Relaxed structures from a DFT study of Si substituting for Co at the coincidence interface of B20 CoSi(001) with Ti-terminated TiN(111)

They can include metastable forms and reference structures, such as a clean host or a free molecule. Learned potentials proposed many of the starting structures, and made any amorphous part.

A periodic cell (Co71N45Si73Ti60), relaxed in r2SCAN with the first 54 atoms held:
249
Lattice="8.7644 0 0 -4.3822 13.1466 0 -0.7296 0.1152 23.0593" pbc="T T T"
N 1.45 0.997 18.618
N 7.294 0.954 18.637
N 2.917 3.534 18.581
N 0.014 3.611 18.566
N 5.823 3.569 18.634
N -1.472 6.168 18.585
N 1.44 6.208 18.599
N 4.365 6.162 18.616
N 4.38 0.949 18.683
N -2.945 8.817 18.679
N -0.006 8.824 18.674
N 2.901 8.774 18.662
N -1.475 11.44 18.699
N -4.361 11.509 18.673
N 1.457 11.472 18.734
Ti 2.895 5.268 19.647
Ti -1.435 2.768 19.661
Ti -1.472 7.897 19.737
Ti 2.973 10.552 19.706
Ti 0.004 0.122 19.779
Ti 2.877 0.099 19.753
Ti 4.371 2.693 19.843
Ti 1.453 2.789 19.82
Ti 5.835 5.296 19.815
Ti -0.015 5.352 19.8
Ti 4.337 7.865 19.83
Ti -2.953 10.542 19.849
Ti 1.444 7.903 19.906
Ti -0.01 10.596 19.942
Ti 1.472 13.241 19.915
Co -0.924 4.048 21.729
Co 3.558 4.154 21.725
Si 2.731 1.835 21.796
Si -1.687 6.347 21.818
Si 2.69 6.474 21.803
Si 6.923 1.785 21.872
Co -0.784 8.612 21.863
Co 3.519 8.699 21.856
Co -0.718 12.825 21.891
Co 3.406 12.785 21.879
Si -1.666 10.73 22
Si 2.469 10.727 22.034
Si 1.313 4.169 22.196
Si -3.056 12.839 22.184
Si 5.69 4.057 22.405
Si -3.041 8.518 22.393
Co 0.435 1.923 22.494
Co 0.453 6.366 22.608
Co 4.849 6.366 22.59
Si 1.326 8.508 22.609
Co 4.795 1.92 22.721
Co -3.926 10.729 22.677
Si 1.307 12.811 22.71
Co 0.402 10.696 22.89
Co 3.302 0.83 0.847
Co -1.04 5.248 0.843
Co 3.324 5.254 0.801
Co 7.752 0.873 0.938
Si -0.14 3.097 0.872
Si 4.179 3.119 0.881
Si -0.167 7.487 0.946
Si 4.239 7.505 0.931
Co -1.069 9.603 0.97
Co 3.342 9.639 1.011
Si -0.206 11.875 1.045
Si 4.243 11.857 1.014
Si 1.199 0.901 1.684
Co 2.067 3.038 1.747
Si 1.201 5.276 1.667
Si 5.575 5.284 1.663
Si 5.56 0.911 1.769
Co 6.468 3.05 1.769
Co -2.311 7.424 1.802
Co 2.082 7.42 1.807
Si -3.189 9.665 1.765
Si 1.191 9.649 1.857
Co -2.319 11.807 1.86
Co 2.079 11.812 1.895
Co -0.13 3.966 3.03
Co 4.245 3.97 3.021
Si 3.359 1.726 3.097
Si 7.765 1.738 3.118
Si -1.003 6.092 3.099
Si 3.384 6.097 3.093
Co -0.143 8.323 3.114
Co 4.254 8.335 3.102
Co -0.145 12.738 3.128
Co 4.258 12.742 3.117
Si -1.016 10.478 3.187
Si 3.386 10.486 3.199
Si 2 3.913 3.885
Si 6.388 3.915 3.895
Co 1.138 1.77 3.975
Co 5.503 1.771 3.975
Co 1.131 6.145 3.969
Co 5.515 6.144 3.963
Si -2.371 8.281 3.958
Si 2.012 8.279 3.966
Co -3.241 10.516 4.036
Si -2.392 12.666 3.973
Si 1.994 12.668 3.986
Co 1.127 10.523 4.051
Co 7.69 0.852 5.244
Co -1.054 5.223 5.245
Co 3.31 5.224 5.228
Co 3.304 0.841 5.258
Si -0.201 3.079 5.287
Si 4.176 3.082 5.26
Si -0.188 7.46 5.334
Si 4.202 7.466 5.321
Co -1.069 9.604 5.322
Co 3.319 9.601 5.315
Si 4.183 11.835 5.331
Si -0.204 11.835 5.364
Si 1.162 0.888 6.127
Si 5.544 0.873 6.112
Co 2.028 3.022 6.127
Co 6.426 3.019 6.121
Si 1.162 5.266 6.103
Si 5.572 5.261 6.08
Co -2.33 7.408 6.189
Co 2.043 7.425 6.181
Si -3.206 9.649 6.187
Si 1.182 9.658 6.193
Co -2.346 11.768 6.237
Co 2.054 11.78 6.22
Co -0.167 3.919 7.437
Co 4.246 3.943 7.364
Si 3.372 6.102 7.438
Co 4.221 12.729 7.395
Si 3.323 1.692 7.452
Si 7.702 1.66 7.525
Si -1.016 6.077 7.526
Co -0.133 8.328 7.487
Co 4.26 8.329 7.488
Co -0.135 12.703 7.47
Si -1.011 10.476 7.61
Si 3.376 10.492 7.63
Si 1.967 3.88 8.219
Co 5.482 1.726 8.297
Si 6.401 3.86 8.268
Co 1.108 6.146 8.32
Co 5.519 6.099 8.298
Si 2.005 8.27 8.345
Co 1.026 1.767 8.444
Si -2.349 8.243 8.357
Co 1.158 10.537 8.446
Si -2.506 12.627 8.366
Si 2.063 12.739 8.363
Co -3.285 10.497 8.499
Co 3.222 0.797 9.523
Co 3.306 5.166 9.47
Si 4.192 3.072 9.589
Co -1.06 5.154 9.686
Co -1.004 9.523 9.744
Si 4.228 7.337 9.777
Co 3.361 9.458 9.77
Si -0.174 11.819 9.868
Si -0.13 3.133 10.012
Si -0.139 7.365 9.956
Si 5.381 5.106 10.345
Co 6.344 2.928 10.444
Co 2.161 3.038 10.438
Si 1.24 5.167 10.375
Si 4.274 11.416 10.45
Si 5.136 0.935 10.507
Co -2.337 7.174 10.505
Co 2.1 7.273 10.508
Si 1.217 9.561 10.533
Si 1.275 0.912 10.58
Si 7.529 0.919 10.624
Si -3.107 9.358 10.566
Co -2.305 11.79 10.599
Co 2.06 12.029 10.551
Ti 2.919 5.337 12.421
Ti 2.95 0.107 12.511
Ti 4.396 2.735 12.463
Ti -0.024 5.426 12.529
Ti 4.362 8.03 12.467
Ti -1.501 8.078 12.534
Ti 0.002 10.659 12.535
Ti 1.427 2.702 12.619
Ti 7.345 2.682 12.628
Ti 1.466 8.048 12.627
Ti 2.89 10.578 12.593
Ti -4.366 13.128 12.562
Ti 5.905 0.083 12.712
Ti 5.906 5.397 12.659
Ti -2.94 10.662 12.707
N 4.394 4.481 13.649
N 2.936 1.845 13.676
N 5.851 1.854 13.741
N -1.434 4.456 13.704
N 1.459 4.507 13.669
N -0.014 7.14 13.693
N 2.923 7.113 13.69
N 5.831 7.168 13.707
N -1.466 9.773 13.744
N 0.001 12.378 13.727
N 0.006 1.797 13.772
N 4.364 9.732 13.761
N 1.444 9.773 13.793
N 2.94 12.324 13.804
N -2.889 12.392 13.793
Ti 1.476 0.963 14.943
Ti -0.002 3.63 14.938
Ti 2.941 3.612 14.866
Ti 5.843 3.585 14.901
Ti -1.459 6.227 14.911
Ti 1.468 6.221 14.875
Ti 4.364 6.22 14.878
Ti -0.019 8.866 14.942
Ti 4.376 0.973 14.957
Ti 7.324 0.962 14.991
Ti 2.92 8.85 14.954
Ti -2.932 8.851 14.952
Ti -1.428 11.491 14.961
Ti 1.443 11.473 14.974
Ti 4.367 11.488 15.005
N 2.921 5.345 16.132
N 0.007 0.08 16.211
N 1.474 2.72 16.156
N 4.379 2.716 16.153
N 7.297 2.72 16.168
N -0.003 5.363 16.154
N 5.831 5.353 16.151
N -1.473 7.974 16.186
N 1.447 7.976 16.189
N 4.373 7.968 16.178
N -2.918 10.595 16.223
N -0.005 10.595 16.23
N 2.912 10.587 16.218
N -1.448 13.224 16.204
N 1.448 13.222 16.22
Ti 0.012 1.832 17.407
Ti 2.921 1.837 17.423
Ti 5.825 1.821 17.426
Ti 4.395 4.447 17.402
Ti -1.479 4.472 17.405
Ti 1.445 4.452 17.36
Ti -0.001 7.087 17.418
Ti 2.908 7.093 17.419
Ti 5.819 7.084 17.428
Ti -2.929 12.331 17.433
Ti -1.465 9.727 17.487
Ti 1.438 9.72 17.488
Ti 4.376 9.711 17.474
Ti 0.008 12.334 17.509
Ti 2.908 12.359 17.478

A periodic cell (Co71N45Si73Ti60), relaxed in r2SCAN with the first 54 atoms held:
249
Lattice="8.7644 0 0 -4.3822 13.1466 0 -0.7296 0.1152 23.0593" pbc="T T T"
N 1.45 0.997 18.618
N 7.294 0.954 18.637
N 2.917 3.534 18.581
N 0.014 3.611 18.566
N 5.823 3.569 18.634
N -1.472 6.168 18.585
N 1.44 6.208 18.599
N 4.365 6.162 18.616
N 4.38 0.949 18.683
N -2.945 8.817 18.679
N -0.006 8.824 18.674
N 2.901 8.774 18.662
N -1.475 11.44 18.699
N -4.361 11.509 18.673
N 1.457 11.472 18.734
Ti 2.895 5.268 19.647
Ti -1.435 2.768 19.661
Ti -1.472 7.897 19.737
Ti 2.973 10.552 19.706
Ti 0.004 0.122 19.779
Ti 2.877 0.099 19.753
Ti 4.371 2.693 19.843
Ti 1.453 2.789 19.82
Ti 5.835 5.296 19.815
Ti -0.015 5.352 19.8
Ti 4.337 7.865 19.83
Ti -2.953 10.542 19.849
Ti 1.444 7.903 19.906
Ti -0.01 10.596 19.942
Ti 1.472 13.241 19.915
Co -0.924 4.048 21.729
Co 3.558 4.154 21.725
Si 2.731 1.835 21.796
Si -1.687 6.347 21.818
Si 2.69 6.474 21.803
Si 6.923 1.785 21.872
Co -0.784 8.612 21.863
Co 3.519 8.699 21.856
Co -0.718 12.825 21.891
Co 3.406 12.785 21.879
Si -1.666 10.73 22
Si 2.469 10.727 22.034
Si 1.313 4.169 22.196
Si -3.056 12.839 22.184
Si 5.69 4.057 22.405
Si -3.041 8.518 22.393
Co 0.435 1.923 22.494
Co 0.453 6.366 22.608
Co 4.849 6.366 22.59
Si 1.326 8.508 22.609
Co 4.795 1.92 22.721
Co -3.926 10.729 22.677
Si 1.307 12.811 22.71
Co 0.402 10.696 22.89
Co -1.021 5.251 0.844
Co 3.343 5.258 0.803
Co 3.319 0.838 0.854
Co 7.772 0.877 0.942
Si -0.12 3.103 0.879
Si 4.198 3.126 0.89
Si -0.149 7.496 0.946
Si 4.258 7.516 0.931
Co -1.052 9.611 0.973
Co 3.362 9.648 1.012
Si 4.264 11.87 1.02
Si -0.186 11.888 1.052
Si 1.221 0.915 1.694
Si 1.225 5.284 1.668
Si 5.6 5.292 1.665
Si 5.586 0.926 1.777
Co 2.091 3.045 1.765
Co 6.494 3.055 1.781
Co -2.288 7.434 1.806
Co 2.106 7.431 1.808
Si -3.166 9.683 1.768
Si 1.217 9.667 1.858
Co -2.297 11.824 1.872
Co 2.104 11.83 1.903
Co -0.09 3.977 3.04
Co 4.285 3.981 3.034
Si 3.398 1.744 3.118
Si 7.804 1.751 3.138
Si -0.965 6.104 3.096
Si 3.422 6.11 3.09
Co -0.105 8.339 3.111
Co 4.29 8.353 3.104
Co -0.106 12.76 3.14
Co 4.296 12.761 3.134
Si -0.978 10.503 3.186
Si 3.428 10.514 3.202
Si 2.044 3.927 3.902
Si 6.435 3.929 3.909
Co 1.179 1.786 3.999
Co 5.552 1.788 3.996
Co 1.176 6.162 3.964
Co 5.559 6.157 3.961
Si -2.33 8.308 3.954
Si 2.056 8.304 3.958
Co -3.204 10.553 4.046
Co 1.169 10.558 4.047
Si -2.345 12.699 3.99
Si 2.044 12.703 4.003
Co -0.996 5.245 5.245
Co 3.367 5.246 5.235
Co 3.362 0.871 5.291
Co 7.761 0.873 5.292
Si -0.138 3.106 5.307
Si 4.237 3.105 5.287
Si -0.141 7.483 5.317
Si 4.259 7.487 5.306
Co -1.015 9.637 5.314
Co 3.366 9.63 5.315
Si -0.149 11.876 5.379
Si 4.246 11.876 5.38
Si 5.615 0.908 6.15
Si 1.224 5.296 6.103
Si 5.636 5.282 6.079
Si 1.219 0.91 6.167
Co 2.097 3.049 6.158
Co 6.502 3.041 6.159
Co -2.265 7.438 6.171
Co 2.093 7.429 6.169
Si -3.135 9.689 6.181
Si 1.218 9.706 6.161
Co 2.107 11.827 6.241
Co -2.283 11.815 6.257
Co -0.058 3.992 7.438
Co 4.304 3.979 7.396
Si 3.433 6.128 7.435
Co 4.327 8.366 7.445
Si 3.41 1.726 7.514
Si -0.917 6.129 7.537
Co -0.073 8.361 7.453
Co -4.463 12.748 7.52
Co -0.065 12.741 7.509
Si 7.816 1.736 7.585
Si -0.953 10.507 7.622
Si 3.45 10.529 7.603
Si 2.07 8.391 8.21
Co 5.6 1.781 8.341
Si 2.053 3.913 8.252
Si 6.487 3.933 8.269
Co 5.614 6.125 8.255
Si -2.249 8.291 8.332
Co 1.153 1.799 8.421
Co 1.207 10.558 8.426
Si -2.358 12.664 8.401
Si 2.089 12.707 8.401
Co 1.172 6.299 8.491
Co -3.218 10.53 8.498
Co 3.305 5.283 9.518
Co 3.365 0.836 9.627
Si 4.253 3.108 9.631
Si 4.465 7.474 9.603
Co -0.964 5.177 9.694
Co 3.362 9.45 9.737
Co 7.77 0.836 9.838
Co -0.941 9.533 9.769
Si -0.121 11.865 9.939
Si -0.142 3.01 10.118
Si -0.113 7.383 10.193
Si 4.264 11.724 10.174
Si 5.41 5.202 10.324
Co 2.241 3.03 10.443
Si 1.21 4.996 10.419
Si 5.493 0.998 10.479
Co 6.337 3.144 10.47
Co -2.306 7.22 10.507
Si 2.346 7.218 10.455
Si 1.294 0.908 10.552
Si -3.095 9.461 10.57
Si 1.25 9.721 10.553
Co -2.251 11.755 10.625
Co 2.033 11.911 10.634
Ti 4.381 2.685 12.434
Ti 2.872 5.367 12.418
Ti 4.352 8.027 12.444
Ti 2.901 0.084 12.525
Ti -4.406 13.137 12.527
Ti 1.401 2.691 12.594
Ti 7.302 2.662 12.578
Ti -0.049 5.421 12.552
Ti 1.399 8.015 12.598
Ti -1.503 8.052 12.552
Ti -0.026 10.636 12.553
Ti 2.903 10.571 12.575
Ti 5.878 5.375 12.663
Ti -2.956 10.66 12.724
Ti 1.479 13.166 12.703
N 4.365 4.456 13.619
N -0.022 1.785 13.734
N 2.91 1.84 13.666
N 5.826 1.828 13.722
N -1.455 4.419 13.685
N 1.434 4.491 13.672
N -0.04 7.117 13.735
N 2.899 7.111 13.706
N 5.809 7.155 13.706
N -0.025 12.36 13.729
N 4.348 9.71 13.759
N -1.49 9.761 13.751
N 1.437 9.752 13.774
N 2.922 12.311 13.792
N -2.933 12.397 13.773
Ti 1.449 0.957 14.928
Ti 4.356 0.966 14.941
Ti -0.028 3.597 14.927
Ti 2.927 3.598 14.853
Ti 5.823 3.56 14.892
Ti -1.484 6.213 14.917
Ti 1.449 6.206 14.882
Ti 4.343 6.211 14.871
Ti -2.948 8.838 14.949
Ti 2.901 8.837 14.937
Ti -0.034 8.854 14.945
Ti 7.303 0.944 14.954
Ti -1.452 11.484 14.965
Ti 1.429 11.46 14.971
Ti 4.353 11.483 14.996
N 4.366 2.706 16.149
N 2.911 5.337 16.13
N 5.817 5.341 16.146
N 1.46 2.715 16.152
N 7.284 2.705 16.159
N -0.014 5.349 16.152
N -1.483 7.966 16.191
N 1.438 7.969 16.187
N 4.361 7.96 16.177
N -2.931 10.591 16.224
N -0.017 10.587 16.229
N 2.903 10.577 16.215
N -4.391 13.224 16.203
N -1.461 13.219 16.2
N 1.438 13.215 16.213
Ti 0.005 1.826 17.404
Ti 2.913 1.832 17.415
Ti 5.822 1.817 17.42
Ti 1.441 4.444 17.359
Ti 4.389 4.442 17.398
Ti -1.484 4.47 17.404
Ti -0.006 7.087 17.422
Ti 2.904 7.092 17.418
Ti 5.814 7.08 17.43
Ti -2.934 12.33 17.433
Ti -1.471 9.727 17.488
Ti 1.435 9.72 17.485
Ti 4.372 9.71 17.471
Ti 0.003 12.331 17.506
Ti 2.904 12.356 17.473

A periodic cell (Co71N45Si73Ti60), relaxed in r2SCAN with the first 54 atoms held:
249
Lattice="8.7644 0 0 -4.3822 13.1466 0 -0.7296 0.1152 23.0593" pbc="T T T"
N 1.45 0.997 18.618
N 7.294 0.954 18.637
N 2.917 3.534 18.581
N 0.014 3.611 18.566
N 5.823 3.569 18.634
N -1.472 6.168 18.585
N 1.44 6.208 18.599
N 4.365 6.162 18.616
N 4.38 0.949 18.683
N -2.945 8.817 18.679
N -0.006 8.824 18.674
N 2.901 8.774 18.662
N -1.475 11.44 18.699
N -4.361 11.509 18.673
N 1.457 11.472 18.734
Ti 2.895 5.268 19.647
Ti -1.435 2.768 19.661
Ti -1.472 7.897 19.737
Ti 2.973 10.552 19.706
Ti 0.004 0.122 19.779
Ti 2.877 0.099 19.753
Ti 4.371 2.693 19.843
Ti 1.453 2.789 19.82
Ti 5.835 5.296 19.815
Ti -0.015 5.352 19.8
Ti 4.337 7.865 19.83
Ti -2.953 10.542 19.849
Ti 1.444 7.903 19.906
Ti -0.01 10.596 19.942
Ti 1.472 13.241 19.915
Co -0.924 4.048 21.729
Co 3.558 4.154 21.725
Si 2.731 1.835 21.796
Si -1.687 6.347 21.818
Si 2.69 6.474 21.803
Si 6.923 1.785 21.872
Co -0.784 8.612 21.863
Co 3.519 8.699 21.856
Co -0.718 12.825 21.891
Co 3.406 12.785 21.879
Si -1.666 10.73 22
Si 2.469 10.727 22.034
Si 1.313 4.169 22.196
Si -3.056 12.839 22.184
Si 5.69 4.057 22.405
Si -3.041 8.518 22.393
Co 0.435 1.923 22.494
Co 0.453 6.366 22.608
Co 4.849 6.366 22.59
Si 1.326 8.508 22.609
Co 4.795 1.92 22.721
Co -3.926 10.729 22.677
Si 1.307 12.811 22.71
Co 0.402 10.696 22.89
Co -1.046 5.262 0.841
Co 3.321 5.267 0.801
Co 3.298 0.846 0.851
Co 7.747 0.886 0.942
Si -0.144 3.109 0.871
Si 4.176 3.131 0.881
Si -0.17 7.506 0.941
Si 4.236 7.525 0.926
Co -1.074 9.625 0.972
Co 3.336 9.66 1.013
Si -0.205 11.893 1.047
Si 4.241 11.877 1.019
Si 1.195 0.928 1.691
Co 2.063 3.06 1.749
Si 1.197 5.299 1.665
Si 5.57 5.307 1.661
Si 5.556 0.937 1.776
Co 6.462 3.07 1.771
Co -2.319 7.458 1.793
Co 2.076 7.452 1.802
Si -3.193 9.701 1.767
Si 1.187 9.685 1.862
Co -2.325 11.843 1.863
Co 2.073 11.847 1.901
Co -0.138 3.997 3.022
Co 4.236 3.999 3.018
Si 3.355 1.764 3.112
Si 7.756 1.768 3.131
Si -1.012 6.13 3.079
Si 3.375 6.132 3.076
Co -0.155 8.366 3.102
Co 4.243 8.38 3.092
Co -0.152 12.782 3.134
Co 4.252 12.783 3.126
Si -1.021 10.527 3.187
Si 3.383 10.538 3.2
Si 1.989 3.949 3.886
Si 6.374 3.952 3.89
Co 1.121 6.197 3.948
Co 5.498 6.195 3.942
Si -2.381 8.34 3.943
Co 1.132 1.808 3.984
Co 5.5 1.814 3.992
Si 2.002 8.338 3.951
Co -3.253 10.587 4.039
Si -2.392 12.727 3.983
Si 1.993 12.73 4.001
Co 1.117 10.589 4.051
Co -1.087 5.281 5.204
Co 3.295 5.277 5.207
Co 3.3 0.908 5.291
Co 7.693 0.907 5.288
Si -0.214 3.133 5.265
Si 4.17 3.136 5.276
Si -0.211 7.517 5.314
Si 4.183 7.531 5.295
Co -1.077 9.674 5.316
Co 3.3 9.677 5.311
Si -0.206 11.912 5.38
Si 4.184 11.915 5.378
Co 2.02 3.076 6.148
Co 6.426 3.082 6.15
Si 1.151 5.342 6.073
Si 5.542 5.327 6.057
Si 1.149 0.955 6.162
Si 5.553 0.957 6.158
Co -2.354 7.486 6.151
Co 2.014 7.503 6.153
Si -3.208 9.737 6.173
Si 1.158 9.739 6.185
Co -2.348 11.867 6.25
Co 2.04 11.874 6.245
Co -0.188 4.033 7.336
Co 4.22 4.027 7.37
Si 3.325 6.175 7.386
Co 4.225 8.427 7.433
Si 3.349 1.793 7.514
Si -1.081 6.12 7.496
Co -0.179 8.399 7.469
Co -0.133 12.8 7.507
Co 4.231 12.81 7.518
Si 7.734 1.802 7.606
Si -1.03 10.561 7.605
Si 3.361 10.577 7.597
Si 1.88 3.972 8.235
Co 5.447 6.202 8.242
Si 6.412 4.074 8.26
Co 1.043 6.224 8.314
Si -2.385 8.337 8.314
Si 1.986 8.366 8.296
Co 1.067 1.864 8.444
Co 5.535 1.862 8.364
Co 1.112 10.606 8.427
Si -2.413 12.735 8.39
Si 2.011 12.758 8.407
Co -3.282 10.601 8.462
Co 3.204 5.287 9.417
Co 3.322 0.919 9.634
Si 4.181 3.187 9.641
Si 4.178 7.515 9.646
Co -1.061 9.644 9.746
Co 3.321 9.624 9.707
Si -0.154 7.569 9.793
Co 7.703 0.848 9.87
Si -0.179 11.921 9.953
Si 4.2 11.797 10.128
Si -0.138 2.913 10.307
Co 6.356 3.355 10.421
Si 1.21 5.305 10.431
Si 5.102 5.337 10.407
Co -2.356 7.259 10.393
Co 2.072 7.396 10.432
Si 5.46 1.075 10.5
Co 2.121 3.185 10.45
Si -3.221 9.516 10.525
Si 1.193 9.625 10.531
Si 1.291 0.93 10.567
Si -1.244 5.314 10.588
Co -2.32 11.814 10.613
Co 1.968 11.896 10.617
Ti 2.959 5.309 12.432
Ti 4.394 7.996 12.42
Ti 2.909 0.072 12.53
Ti 4.411 2.677 12.457
Ti -1.472 8.02 12.511
Ti -0.009 10.628 12.547
Ti 2.916 10.569 12.547
Ti -4.393 13.146 12.534
Ti 7.312 2.641 12.609
Ti 1.422 2.661 12.619
Ti 1.467 8.01 12.61
Ti 0.047 5.325 12.699
Ti 5.932 5.339 12.662
Ti -2.932 10.644 12.702
Ti 1.492 13.156 12.687
N 2.933 1.816 13.682
N 5.837 1.812 13.742
N 1.506 4.436 13.732
N 4.396 4.43 13.662
N -0.004 7.097 13.702
N 2.939 7.084 13.668
N 5.851 7.127 13.687
N -1.465 9.736 13.724
N 4.373 9.702 13.741
N -0.008 12.349 13.728
N -0.007 1.772 13.761
N -1.424 4.398 13.771
N 1.462 9.75 13.763
N 2.934 12.302 13.782
N -2.919 12.379 13.77
Ti 1.462 0.932 14.943
Ti 4.378 0.944 14.942
Ti 2.948 3.572 14.878
Ti 5.842 3.555 14.91
Ti -1.457 6.216 14.941
Ti 1.493 6.21 14.903
Ti 4.378 6.201 14.87
Ti -2.923 8.829 14.929
Ti -0.01 8.828 14.928
Ti 2.931 8.827 14.927
Ti 7.308 0.929 14.964
Ti -0.001 3.57 14.971
Ti 1.446 11.442 14.961
Ti -1.437 11.468 14.961
Ti 4.368 11.472 14.985
N 2.936 5.329 16.139
N 1.481 2.697 16.169
N 4.385 2.69 16.161
N 7.293 2.692 16.173
N 0.006 5.345 16.167
N 5.833 5.333 16.155
N -1.469 7.965 16.184
N 1.455 7.968 16.184
N 4.377 7.954 16.169
N -2.921 10.579 16.214
N -0.006 10.58 16.222
N 2.915 10.569 16.208
N -4.383 13.209 16.205
N -1.453 13.203 16.202
N 1.446 13.201 16.217
Ti 0.013 1.817 17.412
Ti 2.92 1.825 17.424
Ti 5.827 1.807 17.43
Ti 1.448 4.444 17.369
Ti 4.395 4.442 17.405
Ti -1.479 4.469 17.415
Ti 0.002 7.083 17.423
Ti 2.912 7.09 17.417
Ti 5.82 7.077 17.424
Ti -2.929 12.318 17.434
Ti -1.463 9.72 17.479
Ti 1.44 9.715 17.481
Ti 4.377 9.704 17.464
Ti 0.007 12.327 17.507
Ti 2.908 12.35 17.471
